Relaxed structures: I41/amd Sn(101) on P63/mmc Zr(0001)

2 cells of Sn(101) on 4 of Zr(0001), with [010] along [1-100]; the film is strained by −2.6% and −4.0% in the plane and +3.9% along its normal. The learned potential PET-MAD placed the film on the substrate, for up to three pairs of terminations. DFT then relaxed up to 6 Å on each side of the interface, with the rest of the substrate held and the rest of the film rigid, and the same atoms of each slab alone.

The interface (Sn20Zr20), relaxed in r2SCAN+rVV10:
40
Lattice="0 5.6055 0 -6.4726 0 0 0 0 38.4" pbc="T T F"
Zr -4.866 0.934 6.758
Zr -1.63 0.934 6.758
Zr -3.248 3.737 6.758
Zr -0.012 3.737 6.758
Zr -6.472 1.866 9.185
Zr -3.236 1.866 9.185
Zr -4.854 4.669 9.185
Zr -1.617 4.669 9.185
Zr -4.854 0.934 11.793
Zr -1.618 0.934 11.793
Zr -3.236 3.737 11.793
Zr 0 3.737 11.793
Zr -3.227 1.881 14.352
Zr 0.001 1.868 14.362
Zr -4.849 4.672 14.362
Zr -1.621 4.68 14.356
Zr -4.833 0.923 16.865
Zr -1.622 0.923 16.883
Zr -3.228 3.724 16.884
Zr -0.007 3.72 16.87
Sn -4.837 2.799 19.346
Sn -0.011 5.596 19.31
Sn -1.604 2.788 19.386
Sn -3.244 5.591 19.411
Sn -6.183 5.593 22.194
Sn -5.22 2.787 22.292
Sn -1.799 2.779 22.333
Sn -3.005 5.58 22.458
Sn -3.958 2.74 24.956
Sn -0.721 5.543 24.956
Sn -1.146 2.74 25.843
Sn -4.382 5.542 25.843
Sn -5.388 2.736 27.793
Sn -2.151 5.539 27.793
Sn -2.597 2.736 28.839
Sn -5.833 5.539 28.839
Sn -0.157 2.733 30.657
Sn -3.394 5.536 30.657
Sn -3.812 2.734 31.667
Sn -0.575 5.537 31.667

The strained slab of I41/amd Sn(101) alone (Sn20), relaxed in r2SCAN+rVV10:
20
Lattice="0 5.6055 0 -6.4726 0 0 0 0 25.6" pbc="T T F"
Sn -1.35 2.792 6.534
Sn -4.588 5.595 6.536
Sn -5.005 2.793 7.567
Sn -1.768 5.595 7.566
Sn -2.582 2.792 9.342
Sn -5.819 5.595 9.343
Sn -6.275 2.793 10.414
Sn -3.038 5.596 10.414
Sn -4.025 2.798 12.356
Sn -0.788 5.601 12.356
Sn -1.213 2.798 13.242
Sn -4.449 5.6 13.242
Sn -5.455 2.794 15.192
Sn -2.219 5.597 15.192
Sn -2.664 2.795 16.239
Sn -5.9 5.597 16.239
Sn -0.225 2.791 18.057
Sn -3.461 5.594 18.057
Sn -3.879 2.792 19.067
Sn -0.643 5.595 19.067
